Relaxed point defects in Ni4GeSi3 (P21/m)

Each is one defect in a periodic cell, named by the atoms that it adds and removes. Nearby atoms may have rearranged, and its site needn't be the most stable one. Unless it was free, the lattice is the bulk crystal's, which may come from another functional.

One interstitial Al atom (AlGe12Ni48Si36), relaxed in r2SCAN with the lattice free:
97
Lattice="5.1792 0 11.3019 15.6082 0 11.3052 5.1439 10.1445 22.602" pbc="T T T"
Si 3.541 0.84 5.216
Si 1.644 2.534 6.114
Ni 5.259 0.844 6.694
Ni 7.777 0.859 7.392
Ge 4.237 2.533 8
Si 6.128 0.858 8.954
Ni 5.163 2.54 10.253
Si 8.764 0.866 10.848
Si 3.55 4.203 10.847
Si 6.873 2.526 11.769
Ni 10.46 0.914 12.359
Ni 5.246 4.156 12.358
Ni 13.053 0.856 13.034
Ni 7.885 0.861 13.074
Si 9.431 2.533 13.687
Ge 16.564 0.837 14.629
Ge 11.379 0.873 14.647
Ge 6.164 4.196 14.645
Ni 7.799 2.518 15.249
Ni 13.014 2.552 15.251
Ni 10.316 2.541 15.936
Ni 5.112 5.903 15.933
Si 13.929 0.86 16.535
Si 8.714 4.21 16.533
Si 12.038 2.535 17.418
Si 6.837 5.903 17.411
Ni 15.674 0.857 17.998
Ni 10.459 4.212 17.997
Ni 5.232 7.607 17.972
Ni 18.188 0.842 18.686
Ni 7.742 4.21 18.692
Ni 12.974 4.227 18.684
Ge 14.631 2.536 19.303
Ge 9.431 5.901 19.278
Si 6.075 7.607 20.156
Si 16.562 0.873 20.254
Si 11.348 4.196 20.252
Si 16.522 4.212 20.257
Ni 7.724 5.825 20.823
Ni 12.92 2.537 20.889
Ni 18.134 2.533 20.891
Ni 12.903 5.924 20.896
Ni 15.557 2.53 21.557
Ni 10.381 5.838 21.561
Si 8.994 7.607 21.879
Si 19.101 0.847 22.138
Si 13.886 4.223 22.136
Ni 6.842 7.607 22.264
Si 17.17 5.571 23.002
Si 6.741 9.643 22.999
Si 17.266 2.544 23.073
Si 12.028 5.901 23.099
Ni 20.758 0.912 23.67
Ni 15.543 4.157 23.669
Ni 10.35 7.607 23.716
Ni 13.018 4.214 24.334
Ni 12.981 7.607 24.334
Ni 18.278 4.209 24.377
Al 7.893 7.607 24.385
Si 19.825 2.537 24.991
Si 9.528 5.787 25.001
Si 14.589 5.877 24.956
Si 9.528 9.427 25.001
Ge 16.529 4.232 25.929
Ge 11.328 7.607 25.962
Ni 12.981 5.903 26.547
Ni 18.214 5.93 26.503
Ni 7.785 9.284 26.5
Ni 20.709 2.529 27.239
Ni 10.291 9.311 27.235
Ni 15.481 5.884 27.256
Si 19.114 4.23 27.821
Si 13.903 7.607 27.808
Si 17.226 5.909 28.695
Si 12.016 9.311 28.713
Ni 20.832 4.225 29.299
Ni 15.62 7.607 29.305
Ni 12.942 7.607 29.967
Ni 18.125 7.607 29.968
Ge 19.789 5.919 30.59
Ge 9.36 9.295 30.587
Ge 14.61 9.313 30.58
Si 16.507 7.607 31.584
Ni 12.903 9.389 32.125
Ni 18.082 9.29 32.198
Ni 20.67 5.889 32.843
Ni 20.67 9.325 32.843
Ni 15.56 9.376 32.862
Si 19.058 7.607 33.459
Si 17.207 9.313 34.401
Ni 20.641 7.607 35.08
Si 19.768 9.337 36.257
Ge 21.599 7.607 37.306
Ni 18.16 9.31 37.848
Ni 20.66 9.33 38.558
Si 24.298 7.607 39.108
Si 22.406 9.305 39.997
